Relaxed surfaces of TiTlS2 (P63/mmc)

Miller indices refer to the conventional cell with roughly a = 3.4 Å, c = 17.7 Å. A slab's termination, or an adsorbate's site, needn't be the most stable one. Unless it was free, the lattice is the bulk crystal's, which may come from another functional.

A (0001) slab (8 S, 4 Ti and 4 Tl atoms), relaxed in r2SCAN:
16
Lattice="3.4274 0 0 0 5.9364 0 0 0 32.5963" pbc="T T F"
Tl 1.714 2.408 8.487
S 1.714 0.551 10.646
S 0 3.529 10.663
Ti 1.714 2.523 12.115
Ti 0 5.515 12.084
S 0 1.54 13.535
S 1.714 4.524 13.513
Tl 1.714 0.135 16.279
Tl 0 3.103 16.317
S 0 1.555 19.083
S 1.714 4.508 19.061
Ti 1.714 2.546 20.512
Ti 0 5.491 20.481
S 1.714 0.561 21.933
S 0 3.519 21.95
Tl 0 5.376 24.109

A (0001) slab (4 S, 2 Ti and 2 Tl atoms), relaxed in r2SCAN with the first 3 atoms held:
8
Lattice="3.4274 0 0 -1.7137 2.9682 0 0 0 29.5385" pbc="T T F"
Tl 1.714 0.989 13.24
S 1.714 0.989 16.298
Ti 0 0 17.714
S 0 1.979 7.378
Ti 0 0 8.758
S 1.714 0.989 10.197
S 0 1.979 19.146
Tl 0 1.979 21.991
